Relaxed structures from a DFT study of trisilylamine adsorbed on bare RuAl(110)

They can include metastable forms and reference structures, such as a clean host or a free molecule. Learned potentials proposed many of the starting structures, and made any amorphous part.

A slab (Al32H9NRu32Si3), relaxed in r2SCAN+rVV10 with the first 32 atoms held:
77
Lattice="11.9071 0 0 -5.9535 8.4196 0 0 0 27" pbc="T T F"
Al 1.488 0 5
Al 4.465 0 5
Al 7.442 0 5
Al 10.419 0 5
Ru 0 2.105 5
Ru 2.977 2.105 5
Ru 5.954 2.105 5
Ru 8.93 2.105 5
Al -1.488 4.21 5
Al 1.488 4.21 5
Al 4.465 4.21 5
Al 7.442 4.21 5
Ru -2.977 6.315 5
Ru 0 6.315 5
Ru 2.977 6.315 5
Ru 5.954 6.315 5
Ru 0 0 7.105
Ru 2.977 0 7.105
Ru 5.954 0 7.105
Ru 8.93 0 7.105
Al -1.488 2.105 7.105
Al 1.488 2.105 7.105
Al 4.465 2.105 7.105
Al 7.442 2.105 7.105
Ru -2.977 4.21 7.105
Ru 0 4.21 7.105
Ru 2.977 4.21 7.105
Ru 5.954 4.21 7.105
Al -4.465 6.315 7.105
Al -1.488 6.315 7.105
Al 1.488 6.315 7.105
Al 4.465 6.315 7.105
Ru -2.929 6.313 9.14
Al 4.493 0.022 9.154
Al 7.407 0.031 9.174
Ru -0.006 2.049 9.21
Ru 2.978 2.095 9.222
Ru 8.929 2.132 9.232
Ru 5.944 2.162 9.211
Al -1.448 4.195 9.151
Al 1.455 4.189 9.175
Al 4.429 4.228 9.234
Al 7.458 4.241 9.185
Ru 0.006 6.319 9.176
Ru 2.951 6.323 9.217
Ru 5.932 6.325 9.245
Al -4.43 8.398 9.187
Al 4.423 8.417 9.23
Ru -2.829 4.138 11.239
Al -4.191 6.296 11.196
Ru 3.126 0.029 11.255
Ru 5.899 0.057 11.304
Al 1.448 1.943 11.303
Al 10.502 1.924 11.348
Al 4.514 2.276 11.338
Al 7.362 2.267 11.322
Ru -0.049 4.146 11.31
Al -1.432 6.301 11.258
Al 1.409 6.322 11.282
Ru 8.791 0.079 11.408
Ru 2.829 4.158 11.399
Ru 6.003 4.453 11.396
Al 4.134 6.323 11.428
Ru 6.021 8.176 11.379
H 7.372 0.544 12.329
H 1.438 3.656 12.33
H 6.062 4.373 13.047
H 6.146 8.127 13.042
Si 5.986 6.282 13.153
Si 3.352 4.798 13.646
N 4.289 6.331 13.615
Si 3.425 7.907 13.652
H 6.904 6.275 14.315
H 10.231 0.437 14.417
H 4.138 3.82 14.446
H 2.164 5.134 14.48
H 2.243 7.639 14.517

A slab (Al32H9NRu32Si3), relaxed in r2SCAN+rVV10 with the first 32 atoms held:
77
Lattice="11.9071 0 0 -5.9535 8.4196 0 0 0 27" pbc="T T F"
Al 1.488 0 5
Al 4.465 0 5
Al 7.442 0 5
Al 10.419 0 5
Ru 0 2.105 5
Ru 2.977 2.105 5
Ru 5.954 2.105 5
Ru 8.93 2.105 5
Al -1.488 4.21 5
Al 1.488 4.21 5
Al 4.465 4.21 5
Al 7.442 4.21 5
Ru -2.977 6.315 5
Ru 0 6.315 5
Ru 2.977 6.315 5
Ru 5.954 6.315 5
Ru 0 0 7.105
Ru 2.977 0 7.105
Ru 5.954 0 7.105
Ru 8.93 0 7.105
Al -1.488 2.105 7.105
Al 1.488 2.105 7.105
Al 4.465 2.105 7.105
Al 7.442 2.105 7.105
Ru -2.977 4.21 7.105
Ru 0 4.21 7.105
Ru 2.977 4.21 7.105
Ru 5.954 4.21 7.105
Al -4.465 6.315 7.105
Al -1.488 6.315 7.105
Al 1.488 6.315 7.105
Al 4.465 6.315 7.105
Al 1.46 0.005 9.175
Al 10.455 0.018 9.181
Ru 0.001 2.139 9.201
Ru 2.975 2.093 9.208
Ru 5.953 2.071 9.209
Ru 8.927 2.11 9.199
Al -1.493 4.219 9.195
Al 1.501 4.209 9.237
Al 4.481 4.192 9.194
Al 7.424 4.197 9.172
Ru -3.006 6.313 9.16
Ru 0.006 6.325 9.222
Ru 3 6.316 9.185
Ru 5.95 6.306 9.178
Al -1.499 8.403 9.21
Al 1.492 8.409 9.232
Al -1.614 6.317 11.177
Al 1.634 6.268 11.231
Ru 0.022 0.007 11.325
Ru 2.868 0.033 11.3
Al 4.488 2.025 11.266
Al 7.429 2.056 11.286
Al -1.462 2.164 11.308
Al 1.449 2.2 11.307
Ru 5.995 4.184 11.307
Ru 8.853 4.193 11.255
Al 4.488 6.306 11.268
Al 7.409 6.308 11.271
Ru 8.983 0.034 11.373
Ru 3.093 4.195 11.411
Ru -0.043 4.302 11.442
Ru -0.001 8.314 11.599
H 4.508 3.682 12.322
H 4.442 8.04 12.341
H -1.623 8.13 12.281
H 0.029 4.048 13.109
H 6.04 0.366 13.189
Si -0.044 5.851 13.208
Si 1.764 8.045 13.285
Si 2.833 5.12 13.619
N 1.541 6.344 13.744
H 4.013 5.834 14.201
H -1.045 6.086 14.277
H 7.939 0.401 14.536
H 2.464 4.05 14.592

A slab (Al32H9NRu32Si3), relaxed in r2SCAN+rVV10 with the first 32 atoms held:
77
Lattice="11.9071 0 0 -5.9535 8.4196 0 0 0 27" pbc="T T F"
Al 1.488 0 5
Al 4.465 0 5
Al 7.442 0 5
Al 10.419 0 5
Ru 0 2.105 5
Ru 2.977 2.105 5
Ru 5.954 2.105 5
Ru 8.93 2.105 5
Al -1.488 4.21 5
Al 1.488 4.21 5
Al 4.465 4.21 5
Al 7.442 4.21 5
Ru -2.977 6.315 5
Ru 0 6.315 5
Ru 2.977 6.315 5
Ru 5.954 6.315 5
Ru 0 0 7.105
Ru 2.977 0 7.105
Ru 5.954 0 7.105
Ru 8.93 0 7.105
Al -1.488 2.105 7.105
Al 1.488 2.105 7.105
Al 4.465 2.105 7.105
Al 7.442 2.105 7.105
Ru -2.977 4.21 7.105
Ru 0 4.21 7.105
Ru 2.977 4.21 7.105
Ru 5.954 4.21 7.105
Al -4.465 6.315 7.105
Al -1.488 6.315 7.105
Al 1.488 6.315 7.105
Al 4.465 6.315 7.105
Al 1.472 0.002 9.174
Al 7.448 0.01 9.182
Al 10.435 0.016 9.191
Ru 0.006 2.114 9.19
Ru 2.989 2.102 9.225
Ru 5.938 2.099 9.219
Ru 8.933 2.107 9.194
Al -1.484 4.208 9.186
Al 1.495 4.22 9.196
Al 4.453 4.228 9.221
Al 7.441 4.21 9.186
Ru -2.974 6.306 9.185
Ru -0.005 6.32 9.19
Ru 2.979 6.333 9.194
Ru 5.953 6.322 9.191
Al -1.5 8.413 9.2
Al 4.474 6.356 11.247
Ru 0.044 0.002 11.325
Ru 8.973 0.039 11.26
Al -1.448 2.11 11.306
Al 1.5 2.119 11.273
Al 7.42 2.084 11.306
Ru -0.004 4.227 11.292
Ru 8.943 4.182 11.265
Al -1.5 6.282 11.286
Al 7.45 6.273 11.281
Al 1.5 6.382 11.263
Al 4.452 2.15 11.352
Ru 5.993 4.2 11.367
Ru -2.994 8.372 11.363
Ru 0.004 8.374 11.36
Ru 2.905 4.232 11.459
H 1.566 0.388 12.349
H 1.48 4.746 12.338
H 4.476 4.662 12.269
H 6.238 0.079 13.001
Si 4.445 0.351 13.183
N 4.508 2.107 13.504
Si 6.013 3.114 13.523
Si 3.036 3.123 13.598
H 1.937 2.215 14.047
H 7.088 2.192 14.006
H -1.627 8.047 14.476
H 5.841 4.113 14.617
H 3.233 4.095 14.708

A slab (Al32H9NRu32Si3), relaxed in r2SCAN+rVV10 with the first 32 atoms held:
77
Lattice="11.9071 0 0 -5.9535 8.4196 0 0 0 27" pbc="T T F"
Al 1.488 0 5
Al 4.465 0 5
Al 7.442 0 5
Al 10.419 0 5
Ru 0 2.105 5
Ru 2.977 2.105 5
Ru 5.954 2.105 5
Ru 8.93 2.105 5
Al -1.488 4.21 5
Al 1.488 4.21 5
Al 4.465 4.21 5
Al 7.442 4.21 5
Ru -2.977 6.315 5
Ru 0 6.315 5
Ru 2.977 6.315 5
Ru 5.954 6.315 5
Ru 0 0 7.105
Ru 2.977 0 7.105
Ru 5.954 0 7.105
Ru 8.93 0 7.105
Al -1.488 2.105 7.105
Al 1.488 2.105 7.105
Al 4.465 2.105 7.105
Al 7.442 2.105 7.105
Ru -2.977 4.21 7.105
Ru 0 4.21 7.105
Ru 2.977 4.21 7.105
Ru 5.954 4.21 7.105
Al -4.465 6.315 7.105
Al -1.488 6.315 7.105
Al 1.488 6.315 7.105
Al 4.465 6.315 7.105
Al 7.41 0.01 9.131
Al 4.48 0.007 9.215
Ru -0.006 2.081 9.206
Ru 2.983 2.091 9.209
Ru 5.952 2.12 9.204
Ru 8.935 2.108 9.198
Al -1.477 4.199 9.198
Al 1.474 4.194 9.194
Al 4.464 4.203 9.226
Al 7.449 4.215 9.217
Ru -2.94 6.317 9.152
Ru 0.007 6.31 9.182
Ru 2.958 6.321 9.175
Ru 5.937 6.317 9.209
Al -4.451 8.411 9.19
Al 4.473 8.413 9.235
Al -4.316 6.321 11.142
Al 1.455 2.072 11.249
Ru 6.034 0.011 11.313
Ru 8.818 0.041 11.3
Al 10.442 2.006 11.274
Al 4.505 2.197 11.285
Al 7.424 2.171 11.287
Al 1.464 6.281 11.289
Al 4.289 6.294 11.255
Al -1.456 6.354 11.266
Ru 3.011 0.026 11.376
Ru -2.893 4.202 11.358
Ru -0.05 4.193 11.359
Ru 2.913 4.199 11.389
Ru 6.015 4.368 11.435
Ru 6.023 8.294 11.499
H 4.528 0.476 12.256
H 1.47 3.702 12.313
H 7.489 3.842 12.32
H 1.47 0.494 12.409
H -1.46 3.677 12.366
Si 6.026 6.186 13.124
Si 4.26 8.176 13.168
Si 3.234 5.108 13.607
N 4.362 6.473 13.644
H 2.002 5.636 14.27
H 6.952 6.197 14.287
H 10.18 0.592 14.404
H 3.816 4.082 14.521

A slab (Al32H9NRu32Si3), relaxed in rev-vdW-DF2 with the first 32 atoms held:
77
Lattice="11.9714 0 0 -5.9857 8.465 0 0 0 27.1458" pbc="T T F"
Al 1.496 0 5.027
Al 4.489 0 5.027
Al 7.482 0 5.027
Al 10.475 0 5.027
Ru 0 2.116 5.027
Ru 2.993 2.116 5.027
Ru 5.986 2.116 5.027
Ru 8.978 2.116 5.027
Al -1.496 4.233 5.027
Al 1.496 4.233 5.027
Al 4.489 4.233 5.027
Al 7.482 4.233 5.027
Ru -2.993 6.349 5.027
Ru 0 6.349 5.027
Ru 2.993 6.349 5.027
Ru 5.986 6.349 5.027
Ru 0 0 7.143
Ru 2.993 0 7.143
Ru 5.986 0 7.143
Ru 8.978 0 7.143
Al -1.496 2.116 7.143
Al 1.496 2.116 7.143
Al 4.489 2.116 7.143
Al 7.482 2.116 7.143
Ru -2.993 4.233 7.143
Ru 0 4.233 7.143
Ru 2.993 4.233 7.143
Ru 5.986 4.233 7.143
Al -4.489 6.349 7.143
Al -1.496 6.349 7.143
Al 1.496 6.349 7.143
Al 4.489 6.349 7.143
Al 7.449 0.011 9.184
Ru -0.004 2.092 9.25
Ru 8.982 2.118 9.242
Al -1.485 4.222 9.245
Al 1.483 4.22 9.243
Ru 0.006 6.344 9.23
Ru -2.955 6.351 9.197
Ru 2.973 6.354 9.219
Al -4.475 8.457 9.24
Al 4.502 0.009 9.262
Ru 2.999 2.106 9.255
Ru 5.983 2.135 9.252
Al 4.487 4.226 9.278
Al 7.49 4.236 9.263
Ru 5.971 6.351 9.252
Al 4.501 8.458 9.284
Al -4.333 6.362 11.21
Ru 8.884 0.04 11.348
Al 10.502 2.021 11.335
Al 1.462 2.079 11.315
Al 4.317 6.318 11.312
Al -1.468 6.384 11.347
Ru 3.026 0.028 11.424
Ru 6.05 0.012 11.361
Al 4.529 2.227 11.362
Al 7.465 2.162 11.366
Ru -2.912 4.223 11.406
Ru -0.051 4.222 11.404
Ru 2.918 4.223 11.445
Al 1.47 6.331 11.372
Ru 6.062 4.385 11.483
Ru 6.051 8.337 11.556
H 4.55 0.48 12.323
H -1.472 3.722 12.427
H 1.47 3.727 12.379
H 7.528 3.856 12.393
H 1.486 0.473 12.478
Si 6.065 6.162 13.199
Si 4.28 8.209 13.241
Si 3.238 5.123 13.681
N 4.388 6.487 13.687
H 2.011 5.683 14.346
H 6.982 6.216 14.381
H 10.234 0.565 14.499
H 3.823 4.098 14.61

A slab (Al32H9NRu32Si3), relaxed in vdW-DF2 with the first 32 atoms held:
77
Lattice="12.2309 0 0 -6.1155 8.6486 0 0 0 27.7344" pbc="T T F"
Al 1.528 0 5.136
Al 4.586 0 5.136
Al 7.644 0 5.136
Al 10.702 0 5.136
Ru 0 2.162 5.136
Ru 3.058 2.162 5.136
Ru 6.116 2.162 5.136
Ru 9.173 2.162 5.136
Al -1.529 4.324 5.136
Al 1.529 4.324 5.136
Al 4.586 4.324 5.136
Al 7.644 4.324 5.136
Ru -3.058 6.487 5.136
Ru 0 6.487 5.136
Ru 3.058 6.487 5.136
Ru 6.116 6.487 5.136
Ru 0 0 7.298
Ru 3.058 0 7.298
Ru 6.116 0 7.298
Ru 9.173 0 7.298
Al -1.528 2.162 7.298
Al 1.529 2.162 7.298
Al 4.586 2.162 7.298
Al 7.644 2.162 7.298
Ru -3.058 4.324 7.298
Ru 0 4.324 7.298
Ru 3.058 4.324 7.298
Ru 6.116 4.324 7.298
Al -4.586 6.487 7.298
Al -1.528 6.487 7.298
Al 1.529 6.487 7.298
Al 4.586 6.487 7.298
Al 7.612 0.011 9.396
Ru -0.002 2.15 9.44
Ru 9.178 2.167 9.432
Al -1.517 4.323 9.443
Al 1.518 4.323 9.445
Ru -3.047 6.483 9.416
Ru 0.002 6.486 9.422
Ru 3.048 6.49 9.423
Al -4.553 8.645 9.419
Al 4.585 0.008 9.455
Ru 3.065 2.168 9.453
Ru 6.11 2.187 9.46
Al 4.585 4.319 9.492
Al 7.653 4.324 9.451
Ru 6.107 6.49 9.455
Al 4.594 8.647 9.474
Al 10.724 2.084 11.545
Al 1.518 2.153 11.529
Al 4.516 6.436 11.527
Al -4.512 6.493 11.521
Ru 9.153 0.011 11.626
Al 7.646 2.115 11.581
Al 4.587 2.286 11.6
Ru -2.982 4.318 11.635
Al -1.528 6.512 11.579
Al 1.502 6.509 11.582
Ru 0.024 8.638 11.606
Ru 3.056 0.002 11.68
Ru -0.048 4.333 11.659
Ru 2.958 4.359 11.731
Ru -6.044 8.616 11.734
Ru 6.199 4.371 11.771
H 4.6 0.588 12.544
H -1.504 3.714 12.631
H 1.487 3.719 12.621
H 7.705 3.728 12.584
H 1.494 0.602 12.707
Si 4.522 8.303 13.524
Si 6.112 5.719 13.687
Si 3.187 5.371 13.987
N 4.568 6.55 13.967
H 2.047 6.131 14.577
H 10.614 0.446 14.789
H 7.081 6.108 14.752
H 3.572 4.342 14.998
